Relaxed structures from a DFT study of a neutral Sn atom on Si's site in H-covered Si(001)-2×1, strained by +3.0% in its plane

They can include metastable forms and reference structures, such as a clean host or a free molecule. Learned potentials proposed many of the starting structures, and made any amorphous part.

A slab (H48Si223Sn), relaxed in r2SCAN+rVV10 with the first 64 atoms held:
272
Lattice="15.836 0 0 0 15.836 0 0 0 32.5" pbc="T T F"
H 1.154 1.98 6
H 2.805 1.98 6
H 5.113 1.98 6
H 6.764 1.98 6
H 9.072 1.98 6
H 10.723 1.98 6
H 13.031 1.98 6
H 14.682 1.98 6
H 1.154 5.939 6
H 2.805 5.939 6
H 5.113 5.939 6
H 6.764 5.939 6
H 9.072 5.939 6
H 10.723 5.939 6
H 13.031 5.939 6
H 14.682 5.939 6
H 1.154 9.898 6
H 2.805 9.898 6
H 5.113 9.898 6
H 6.764 9.898 6
H 9.072 9.898 6
H 10.723 9.898 6
H 13.031 9.898 6
H 14.682 9.898 6
H 1.154 13.857 6
H 2.805 13.857 6
H 5.113 13.857 6
H 6.764 13.857 6
H 9.072 13.857 6
H 10.723 13.857 6
H 13.031 13.857 6
H 14.682 13.857 6
Si 0 1.98 6.942
Si 3.959 1.98 6.942
Si 7.918 1.98 6.942
Si 11.877 1.98 6.942
Si 0 5.939 6.942
Si 3.959 5.939 6.942
Si 7.918 5.939 6.942
Si 11.877 5.939 6.942
Si 0 9.898 6.942
Si 3.959 9.898 6.942
Si 7.918 9.898 6.942
Si 11.877 9.898 6.942
Si 0 13.857 6.942
Si 3.959 13.857 6.942
Si 7.918 13.857 6.942
Si 11.877 13.857 6.942
Si 0 0 8.273
Si 3.959 0 8.273
Si 7.918 0 8.273
Si 11.877 0 8.273
Si 0 3.959 8.273
Si 3.959 3.959 8.273
Si 7.918 3.959 8.273
Si 11.877 3.959 8.273
Si 0 7.918 8.273
Si 3.959 7.918 8.273
Si 7.918 7.918 8.273
Si 11.877 7.918 8.273
Si 0 11.877 8.273
Si 3.959 11.877 8.273
Si 7.918 11.877 8.273
Si 11.877 11.877 8.273
Si 1.98 0.002 9.596
Si 5.938 0 9.604
Si 9.897 0.001 9.597
Si 13.857 0 9.604
Si 1.979 3.96 9.597
Si 5.938 3.959 9.605
Si 9.897 3.959 9.598
Si 13.857 3.959 9.605
Si 1.979 7.918 9.597
Si 5.938 7.918 9.605
Si 9.897 7.918 9.598
Si 13.857 7.918 9.605
Si 1.979 11.875 9.596
Si 5.938 11.877 9.604
Si 9.897 11.877 9.597
Si 13.857 11.877 9.604
Si 1.979 1.981 10.922
Si 5.938 1.98 10.936
Si 9.898 1.98 10.923
Si 13.857 1.98 10.936
Si 1.979 5.939 10.922
Si 5.938 5.939 10.936
Si 9.898 5.939 10.924
Si 13.857 5.939 10.936
Si 1.979 9.896 10.922
Si 5.938 9.897 10.936
Si 9.898 9.897 10.923
Si 13.857 9.897 10.936
Si 1.979 13.857 10.915
Si 5.938 13.856 10.935
Si 9.897 13.857 10.921
Si 13.857 13.857 10.935
Si 0.008 1.98 12.258
Si 3.951 1.981 12.258
Si 7.925 1.98 12.258
Si 11.87 1.98 12.258
Si 0.008 5.938 12.257
Si 3.95 5.939 12.257
Si 7.925 5.938 12.258
Si 11.87 5.939 12.258
Si 0.008 9.896 12.258
Si 3.95 9.897 12.258
Si 7.925 9.897 12.258
Si 11.87 9.898 12.258
Si 0.012 13.856 12.251
Si 3.947 13.857 12.251
Si 7.925 13.856 12.255
Si 11.87 13.857 12.255
Si 7.928 -0.001 13.584
Si 11.868 -0.001 13.584
Si 0.011 3.96 13.587
Si 3.948 3.961 13.587
Si 7.928 3.959 13.587
Si 11.867 3.96 13.587
Si 0.011 7.916 13.587
Si 3.948 7.917 13.587
Si 7.928 7.918 13.587
Si 11.867 7.918 13.587
Si 0.015 11.879 13.581
Si 3.943 11.88 13.581
Si 7.927 11.878 13.584
Si 11.867 11.878 13.584
Si 0.016 15.833 13.581
Si 3.943 15.834 13.581
Si 1.979 0.001 14.941
Si 9.897 -0.001 14.937
Si 1.98 3.96 14.942
Si 5.938 3.959 14.892
Si 9.898 3.958 14.939
Si 13.858 3.96 14.892
Si 1.98 7.917 14.942
Si 5.937 7.918 14.892
Si 9.897 7.919 14.939
Si 13.857 7.918 14.892
Si 1.979 11.876 14.941
Si 5.932 11.883 14.881
Si 9.897 11.878 14.937
Si 13.863 11.883 14.881
Si 5.932 15.83 14.881
Si 13.863 15.83 14.881
Si 5.928 1.97 16.196
Si 13.867 1.971 16.196
Si 5.94 5.939 16.214
Si 13.855 5.939 16.215
Si 5.928 9.907 16.196
Si 13.867 9.907 16.196
Si 5.935 13.857 16.207
Si 13.86 13.857 16.207
Si 1.979 1.982 16.283
Si 9.898 1.978 16.277
Si 1.98 5.939 16.284
Si 9.898 5.939 16.278
Si 1.979 9.896 16.283
Si 9.898 9.899 16.277
Si 1.979 13.857 16.279
Si 9.898 13.857 16.277
Si 3.998 1.98 17.576
Si 7.865 1.966 17.553
Si 11.93 1.966 17.554
Si 15.797 1.981 17.576
Si 3.998 5.938 17.579
Si 7.885 5.939 17.577
Si 11.91 5.938 17.577
Si 15.797 5.939 17.579
Si 3.998 9.897 17.576
Si 7.865 9.911 17.554
Si 11.93 9.911 17.554
Si 15.797 9.897 17.576
Si 3.996 13.857 17.574
Si 7.878 13.857 17.569
Si 11.917 13.857 17.569
Si 15.799 13.857 17.574
Si 4.01 0 18.903
Si 15.785 0 18.904
Si 7.85 3.937 18.881
Si 11.945 3.937 18.881
Si 4.015 3.96 18.91
Si 15.78 3.96 18.91
Si 4.015 7.917 18.91
Si 7.85 7.94 18.881
Si 11.945 7.94 18.881
Si 15.78 7.917 18.91
Si 4.01 11.877 18.904
Si 7.866 11.88 18.899
Si 11.929 11.88 18.899
Si 15.785 11.877 18.904
Si 7.866 15.833 18.899
Si 11.929 15.833 18.899
Si 9.898 3.815 20.034
Si 9.897 8.062 20.034
Si 1.98 0 20.12
Si 1.98 3.957 20.119
Si 1.98 7.92 20.119
Si 1.979 11.877 20.12
Si 9.897 11.899 20.116
Si 9.897 15.814 20.116
Si 5.939 -0.001 20.34
Si 13.856 -0.001 20.34
Si 5.939 11.878 20.34
Si 13.856 11.878 20.34
Si 5.945 3.96 20.356
Si 13.85 3.96 20.356
Si 5.945 7.917 20.356
Si 13.85 7.917 20.356
Si 9.897 1.932 21.409
Si 1.979 1.979 21.405
Si 1.979 5.938 21.399
Sn 9.897 5.938 21.427
Si 1.979 9.898 21.405
Si 9.897 9.945 21.409
Si 1.979 13.857 21.404
Si 9.897 13.856 21.404
Si 5.941 1.976 21.719
Si 13.854 1.976 21.719
Si 5.919 5.938 21.75
Si 5.941 9.901 21.719
Si 13.854 9.901 21.719
Si 5.939 13.856 21.713
Si 13.856 13.856 21.713
Si 13.876 5.938 21.75
Si 0.133 1.978 22.898
Si 3.826 1.978 22.898
Si 8.054 1.978 22.903
Si 11.741 1.978 22.903
Si 0.153 5.938 22.896
Si 3.806 5.938 22.896
Si 0.133 9.898 22.898
Si 3.826 9.898 22.898
Si 8.054 9.898 22.903
Si 11.741 9.899 22.903
Si 0.133 13.856 22.895
Si 3.826 13.856 22.895
Si 8.051 13.856 22.896
Si 11.743 13.856 22.895
Si 7.924 5.938 23.083
Si 11.87 5.938 23.083
Si 0.77 -0.001 24.072
Si 3.189 -0.001 24.072
Si 8.679 3.934 24.139
Si 11.116 3.934 24.139
Si 0.772 3.956 24.075
Si 3.188 3.956 24.074
Si 0.771 7.921 24.075
Si 3.188 7.92 24.075
Si 8.679 7.943 24.14
Si 11.116 7.943 24.139
Si 0.77 11.878 24.072
Si 3.189 11.878 24.072
Si 8.687 11.88 24.076
Si 11.107 11.88 24.076
Si 8.688 15.832 24.076
Si 11.107 15.833 24.076
H 0.272 3.959 25.482
H 3.688 3.96 25.482
H 0.271 7.917 25.482
H 3.688 7.917 25.482
H 0.275 11.879 25.482
H 3.684 11.879 25.481
H 8.192 11.884 25.485
H 11.603 11.884 25.485
H 0.275 15.833 25.481
H 3.685 15.833 25.481
H 8.192 15.828 25.485
H 11.603 15.828 25.485
H 8.226 3.811 25.558
H 11.569 3.812 25.559
H 8.226 8.065 25.559
H 11.569 8.065 25.559

A slab (H48Si223Sn), relaxed in r2SCAN+rVV10 with the first 64 atoms held:
272
Lattice="15.836 0 0 0 15.836 0 0 0 32.5" pbc="T T F"
H 1.154 1.98 6
H 2.805 1.98 6
H 5.113 1.98 6
H 6.764 1.98 6
H 9.072 1.98 6
H 10.723 1.98 6
H 13.031 1.98 6
H 14.682 1.98 6
H 1.154 5.939 6
H 2.805 5.939 6
H 5.113 5.939 6
H 6.764 5.939 6
H 9.072 5.939 6
H 10.723 5.939 6
H 13.031 5.939 6
H 14.682 5.939 6
H 1.154 9.898 6
H 2.805 9.898 6
H 5.113 9.898 6
H 6.764 9.898 6
H 9.072 9.898 6
H 10.723 9.898 6
H 13.031 9.898 6
H 14.682 9.898 6
H 1.154 13.857 6
H 2.805 13.857 6
H 5.113 13.857 6
H 6.764 13.857 6
H 9.072 13.857 6
H 10.723 13.857 6
H 13.031 13.857 6
H 14.682 13.857 6
Si 0 1.98 6.942
Si 3.959 1.98 6.942
Si 7.918 1.98 6.942
Si 11.877 1.98 6.942
Si 0 5.939 6.942
Si 3.959 5.939 6.942
Si 7.918 5.939 6.942
Si 11.877 5.939 6.942
Si 0 9.898 6.942
Si 3.959 9.898 6.942
Si 7.918 9.898 6.942
Si 11.877 9.898 6.942
Si 0 13.857 6.942
Si 3.959 13.857 6.942
Si 7.918 13.857 6.942
Si 11.877 13.857 6.942
Si 0 0 8.273
Si 3.959 0 8.273
Si 7.918 0 8.273
Si 11.877 0 8.273
Si 0 3.959 8.273
Si 3.959 3.959 8.273
Si 7.918 3.959 8.273
Si 11.877 3.959 8.273
Si 0 7.918 8.273
Si 3.959 7.918 8.273
Si 7.918 7.918 8.273
Si 11.877 7.918 8.273
Si 0 11.877 8.273
Si 3.959 11.877 8.273
Si 7.918 11.877 8.273
Si 11.877 11.877 8.273
Si 1.98 0 9.597
Si 5.939 0 9.604
Si 9.897 0 9.597
Si 13.856 0 9.599
Si 1.98 3.959 9.598
Si 5.939 3.959 9.605
Si 9.897 3.959 9.598
Si 13.857 3.958 9.604
Si 1.98 7.918 9.598
Si 5.939 7.918 9.605
Si 9.897 7.918 9.598
Si 13.857 7.918 9.603
Si 1.98 11.877 9.598
Si 5.938 11.877 9.605
Si 9.897 11.877 9.598
Si 13.857 11.878 9.604
Si 1.98 1.979 10.923
Si 5.939 1.979 10.935
Si 9.897 1.979 10.923
Si 13.857 1.976 10.93
Si 1.98 5.938 10.923
Si 5.939 5.938 10.936
Si 9.897 5.938 10.923
Si 13.857 5.938 10.933
Si 1.98 9.898 10.924
Si 5.939 9.898 10.936
Si 9.897 9.898 10.924
Si 13.857 9.898 10.933
Si 1.98 13.857 10.924
Si 5.939 13.857 10.935
Si 9.897 13.857 10.923
Si 13.857 13.86 10.93
Si 0.005 1.975 12.253
Si 3.953 1.979 12.258
Si 7.924 1.978 12.258
Si 11.872 1.975 12.253
Si 0.006 5.937 12.256
Si 3.952 5.938 12.258
Si 7.925 5.938 12.258
Si 11.871 5.938 12.256
Si 0.006 9.899 12.256
Si 3.952 9.898 12.259
Si 7.925 9.898 12.259
Si 11.871 9.899 12.256
Si 0.005 13.861 12.253
Si 3.953 13.858 12.258
Si 7.924 13.858 12.259
Si 11.872 13.861 12.253
Si 0.01 0 13.588
Si 3.95 0 13.59
Si 7.927 0 13.59
Si 11.867 0 13.588
Si 0.005 3.953 13.578
Si 3.949 3.958 13.586
Si 7.928 3.958 13.586
Si 11.872 3.953 13.578
Si 0.009 7.918 13.584
Si 3.948 7.918 13.587
Si 7.929 7.918 13.587
Si 11.869 7.918 13.584
Si 0.005 11.883 13.578
Si 3.949 11.879 13.587
Si 7.928 11.878 13.587
Si 11.872 11.883 13.578
Si 1.98 0 14.942
Si 5.939 0 14.898
Si 9.897 0 14.942
Si 13.857 0 14.894
Si 1.971 3.949 14.926
Si 9.906 3.949 14.926
Si 5.938 3.959 14.895
Si 13.857 3.957 14.891
Si 1.977 7.918 14.936
Si 5.939 7.918 14.892
Si 9.9 7.918 14.936
Si 13.857 7.918 14.893
Si 1.971 11.888 14.926
Si 5.938 11.878 14.895
Si 9.906 11.887 14.926
Si 13.857 11.879 14.891
Si 5.939 1.981 16.217
Si 13.856 1.98 16.212
Si 5.939 5.941 16.213
Si 13.857 5.937 16.21
Si 5.939 9.896 16.213
Si 13.856 9.899 16.211
Si 5.939 13.856 16.218
Si 13.856 13.857 16.213
Si 1.981 1.98 16.28
Si 9.896 1.98 16.28
Si 1.966 5.924 16.258
Si 9.911 5.924 16.258
Si 1.966 9.913 16.258
Si 9.912 9.913 16.258
Si 1.981 13.857 16.28
Si 9.896 13.857 16.28
Si 3.973 5.92 17.549
Si 7.904 5.92 17.549
Si 3.973 9.916 17.549
Si 7.904 9.917 17.549
Si 3.997 1.981 17.581
Si 7.88 1.981 17.582
Si 11.913 1.981 17.574
Si 15.801 1.981 17.574
Si 11.915 5.938 17.574
Si 15.798 5.938 17.574
Si 11.915 9.898 17.574
Si 15.798 9.898 17.574
Si 3.997 13.855 17.582
Si 7.881 13.856 17.582
Si 11.912 13.855 17.574
Si 15.8 13.856 17.574
Si 3.881 7.918 18.816
Si 7.996 7.918 18.816
Si 4.011 0 18.913
Si 7.866 0 18.913
Si 11.924 0 18.901
Si 15.789 0 18.901
Si 4.009 3.961 18.915
Si 7.868 3.961 18.915
Si 11.927 3.96 18.905
Si 15.787 3.96 18.905
Si 11.944 7.918 18.908
Si 15.77 7.918 18.908
Si 4.009 11.876 18.915
Si 7.868 11.876 18.915
Si 11.926 11.876 18.905
Si 15.787 11.876 18.905
Si 1.979 0 20.125
Si 9.899 0 20.126
Si 1.978 3.958 20.127
Si 9.9 3.958 20.127
Si 1.943 7.918 20.134
Si 9.934 7.918 20.134
Si 1.978 11.878 20.127
Si 9.9 11.878 20.128
Si 13.857 0 20.329
Si 13.857 3.96 20.34
Si 13.857 7.918 20.342
Si 13.857 11.876 20.34
Si 5.939 0 20.358
Si 5.938 3.923 20.363
Sn 5.938 7.918 20.377
Si 5.939 11.913 20.363
Si 1.977 1.979 21.412
Si 9.9 1.979 21.412
Si 1.986 5.932 21.42
Si 9.891 5.932 21.42
Si 1.986 9.904 21.42
Si 9.892 9.904 21.42
Si 1.977 13.857 21.412
Si 9.901 13.857 21.413
Si 5.938 1.962 21.735
Si 13.857 1.975 21.703
Si 13.856 5.939 21.715
Si 13.857 9.897 21.715
Si 5.939 13.874 21.736
Si 13.857 13.862 21.703
Si 5.938 5.794 21.849
Si 5.939 10.042 21.85
Si 0.122 1.974 22.894
Si 3.814 1.977 22.915
Si 8.063 1.977 22.915
Si 11.755 1.974 22.894
Si 0.131 5.934 22.904
Si 11.746 5.934 22.904
Si 0.131 9.901 22.904
Si 11.746 9.901 22.904
Si 0.123 13.861 22.894
Si 3.814 13.857 22.915
Si 8.063 13.856 22.916
Si 11.755 13.86 22.894
Si 3.804 5.904 22.957
Si 8.073 5.904 22.957
Si 3.804 9.931 22.957
Si 8.073 9.931 22.957
Si 0.753 0 24.076
Si 3.172 -0.001 24.085
Si 8.704 -0.001 24.086
Si 11.123 -0.001 24.076
Si 0.732 3.946 24.087
Si 3.143 3.934 24.12
Si 8.733 3.934 24.12
Si 11.145 3.946 24.086
Si 0.764 7.918 24.08
Si 3.186 7.918 24.098
Si 8.691 7.918 24.098
Si 11.112 7.918 24.08
Si 0.731 11.889 24.088
Si 3.143 11.901 24.12
Si 8.734 11.901 24.121
Si 11.146 11.889 24.088
H 0.25 -0.001 25.483
H 3.66 0 25.497
H 11.626 -0.001 25.483
H 0.208 3.942 25.486
H 3.63 3.914 25.532
H 8.247 3.915 25.532
H 11.668 3.942 25.486
H 0.265 7.917 25.488
H 3.663 7.918 25.514
H 8.214 7.916 25.514
H 11.612 7.917 25.488
H 0.208 11.891 25.487
H 3.629 11.918 25.532
H 8.248 11.918 25.534
H 11.669 11.893 25.488
H 8.217 15.833 25.498

A slab (H48Si223Sn), relaxed in r2SCAN+rVV10 with the first 64 atoms held:
272
Lattice="15.836 0 0 0 15.836 0 0 0 32.5" pbc="T T F"
H 1.154 1.98 6
H 2.805 1.98 6
H 5.113 1.98 6
H 6.764 1.98 6
H 9.072 1.98 6
H 10.723 1.98 6
H 13.031 1.98 6
H 14.682 1.98 6
H 1.154 5.939 6
H 2.805 5.939 6
H 5.113 5.939 6
H 6.764 5.939 6
H 9.072 5.939 6
H 10.723 5.939 6
H 13.031 5.939 6
H 14.682 5.939 6
H 1.154 9.898 6
H 2.805 9.898 6
H 5.113 9.898 6
H 6.764 9.898 6
H 9.072 9.898 6
H 10.723 9.898 6
H 13.031 9.898 6
H 14.682 9.898 6
H 1.154 13.857 6
H 2.805 13.857 6
H 5.113 13.857 6
H 6.764 13.857 6
H 9.072 13.857 6
H 10.723 13.857 6
H 13.031 13.857 6
H 14.682 13.857 6
Si 0 1.98 6.942
Si 3.959 1.98 6.942
Si 7.918 1.98 6.942
Si 11.877 1.98 6.942
Si 0 5.939 6.942
Si 3.959 5.939 6.942
Si 7.918 5.939 6.942
Si 11.877 5.939 6.942
Si 0 9.898 6.942
Si 3.959 9.898 6.942
Si 7.918 9.898 6.942
Si 11.877 9.898 6.942
Si 0 13.857 6.942
Si 3.959 13.857 6.942
Si 7.918 13.857 6.942
Si 11.877 13.857 6.942
Si 0 0 8.273
Si 3.959 0 8.273
Si 7.918 0 8.273
Si 11.877 0 8.273
Si 0 3.959 8.273
Si 3.959 3.959 8.273
Si 7.918 3.959 8.273
Si 11.877 3.959 8.273
Si 0 7.918 8.273
Si 3.959 7.918 8.273
Si 7.918 7.918 8.273
Si 11.877 7.918 8.273
Si 0 11.877 8.273
Si 3.959 11.877 8.273
Si 7.918 11.877 8.273
Si 11.877 11.877 8.273
Si 1.98 0 9.592
Si 5.939 0 9.605
Si 9.898 0 9.597
Si 13.856 0 9.604
Si 1.98 3.958 9.597
Si 5.939 3.959 9.605
Si 9.898 3.959 9.598
Si 13.856 3.959 9.605
Si 1.98 7.918 9.597
Si 5.939 7.918 9.605
Si 9.898 7.918 9.598
Si 13.856 7.918 9.605
Si 1.979 11.878 9.597
Si 5.939 11.877 9.605
Si 9.898 11.877 9.598
Si 13.856 11.877 9.605
Si 1.98 1.976 10.917
Si 5.939 1.979 10.936
Si 9.898 1.979 10.923
Si 13.856 1.979 10.936
Si 1.98 5.938 10.921
Si 5.939 5.938 10.936
Si 9.898 5.938 10.924
Si 13.857 5.938 10.936
Si 1.979 9.898 10.921
Si 5.939 9.898 10.936
Si 9.897 9.898 10.924
Si 13.856 9.898 10.936
Si 1.98 13.86 10.917
Si 5.939 13.857 10.936
Si 9.897 13.857 10.923
Si 13.856 13.857 10.936
Si 0.011 1.975 12.252
Si 3.948 1.976 12.252
Si 7.927 1.979 12.259
Si 11.869 1.979 12.259
Si 0.009 5.937 12.256
Si 3.95 5.938 12.256
Si 7.925 5.938 12.259
Si 11.87 5.938 12.259
Si 0.009 9.898 12.256
Si 3.95 9.899 12.256
Si 7.925 9.898 12.259
Si 11.87 9.898 12.259
Si 0.011 13.861 12.252
Si 3.948 13.861 12.252
Si 7.926 13.857 12.259
Si 11.869 13.857 12.259
Si 0.011 0 13.587
Si 3.948 0 13.587
Si 7.929 0 13.589
Si 11.866 0 13.589
Si 0.017 3.953 13.578
Si 3.942 3.953 13.578
Si 7.928 3.958 13.588
Si 11.867 3.959 13.588
Si 0.012 7.918 13.585
Si 3.947 7.918 13.585
Si 7.927 7.918 13.588
Si 11.868 7.918 13.588
Si 0.017 11.883 13.578
Si 3.942 11.883 13.578
Si 7.928 11.878 13.588
Si 11.867 11.878 13.588
Si 1.98 0 14.941
Si 5.938 0 14.893
Si 9.897 0 14.943
Si 13.857 0 14.893
Si 5.928 3.948 14.878
Si 13.867 3.948 14.878
Si 1.98 3.957 14.939
Si 9.898 3.961 14.944
Si 1.98 7.918 14.941
Si 5.935 7.918 14.89
Si 9.898 7.918 14.94
Si 13.86 7.918 14.89
Si 1.979 11.879 14.939
Si 5.928 11.888 14.878
Si 9.897 11.875 14.945
Si 13.867 11.888 14.878
Si 5.937 1.979 16.211
Si 13.858 1.979 16.211
Si 5.923 5.923 16.191
Si 13.872 5.922 16.191
Si 5.923 9.914 16.191
Si 13.872 9.914 16.191
Si 5.937 13.858 16.211
Si 13.858 13.857 16.211
Si 1.98 1.979 16.281
Si 9.898 1.981 16.283
Si 1.98 5.937 16.28
Si 9.898 5.944 16.285
Si 1.98 9.899 16.28
Si 9.897 9.892 16.285
Si 1.98 13.857 16.281
Si 9.897 13.856 16.283
Si 3.996 1.978 17.577
Si 7.879 1.981 17.577
Si 11.916 1.98 17.576
Si 15.799 1.979 17.577
Si 3.995 5.936 17.576
Si 7.855 5.923 17.551
Si 11.94 5.923 17.551
Si 15.8 5.937 17.576
Si 3.995 9.9 17.576
Si 7.856 9.914 17.551
Si 11.94 9.913 17.551
Si 15.8 9.9 17.576
Si 3.996 13.857 17.577
Si 7.879 13.856 17.577
Si 11.916 13.855 17.576
Si 15.799 13.858 17.577
Si 7.716 7.918 18.823
Si 12.079 7.918 18.823
Si 4.01 0 18.908
Si 7.867 0 18.906
Si 11.928 0 18.906
Si 15.785 0 18.907
Si 4.009 3.958 18.906
Si 7.864 3.959 18.91
Si 11.93 3.959 18.91
Si 15.786 3.958 18.906
Si 3.994 7.918 18.909
Si 15.802 7.918 18.908
Si 4.009 11.878 18.906
Si 7.865 11.877 18.91
Si 11.93 11.877 18.91
Si 15.786 11.878 18.906
Si 1.98 0 20.123
Si 9.897 0 20.124
Si 9.898 3.915 20.127
Si 1.98 3.958 20.122
Si 1.98 7.918 20.123
Sn 9.898 7.918 20.124
Si 1.98 11.878 20.122
Si 9.897 11.921 20.127
Si 5.94 0 20.346
Si 13.855 0 20.346
Si 5.937 3.955 20.347
Si 13.859 3.955 20.347
Si 5.937 11.881 20.347
Si 13.858 11.881 20.347
Si 5.899 7.918 20.357
Si 13.896 7.918 20.356
Si 1.98 1.979 21.408
Si 9.897 1.958 21.414
Si 1.98 5.937 21.407
Si 1.98 9.899 21.407
Si 1.98 13.857 21.408
Si 9.897 13.878 21.414
Si 9.898 5.794 21.513
Si 9.897 10.042 21.512
Si 5.941 1.978 21.722
Si 13.855 1.978 21.722
Si 5.94 5.929 21.728
Si 13.855 5.929 21.728
Si 5.94 9.908 21.728
Si 13.855 9.908 21.728
Si 5.941 13.858 21.722
Si 13.855 13.858 21.722
Si 0.134 1.978 22.901
Si 3.826 1.978 22.901
Si 8.054 1.976 22.91
Si 11.742 1.976 22.909
Si 0.136 5.935 22.902
Si 3.824 5.936 22.902
Si 0.136 9.9 22.902
Si 3.823 9.9 22.902
Si 0.134 13.857 22.901
Si 3.826 13.857 22.901
Si 8.054 13.859 22.91
Si 11.742 13.859 22.909
Si 8.035 5.903 22.961
Si 11.761 5.903 22.961
Si 8.035 9.933 22.961
Si 11.76 9.933 22.961
Si 0.77 0 24.077
Si 3.188 0 24.077
Si 8.688 0 24.085
Si 11.108 0 24.085
Si 8.683 3.929 24.138
Si 11.112 3.928 24.138
Si 0.771 3.957 24.078
Si 3.188 3.957 24.079
Si 0.77 7.918 24.075
Si 3.188 7.918 24.075
Si 8.689 7.918 24.081
Si 11.107 7.918 24.081
Si 0.771 11.879 24.079
Si 3.188 11.879 24.078
Si 8.683 11.907 24.139
Si 11.112 11.907 24.138
H 0.274 0 25.486
H 3.684 0 25.486
H 8.191 0 25.494
H 11.604 0 25.494
H 8.193 3.864 25.548
H 11.603 3.864 25.548
H 0.274 3.956 25.487
H 3.685 3.956 25.487
H 0.275 7.918 25.484
H 3.684 7.918 25.484
H 8.216 7.917 25.498
H 11.582 7.918 25.497
H 0.274 11.879 25.487
H 3.685 11.88 25.487
H 8.192 11.971 25.549
H 11.603 11.971 25.548
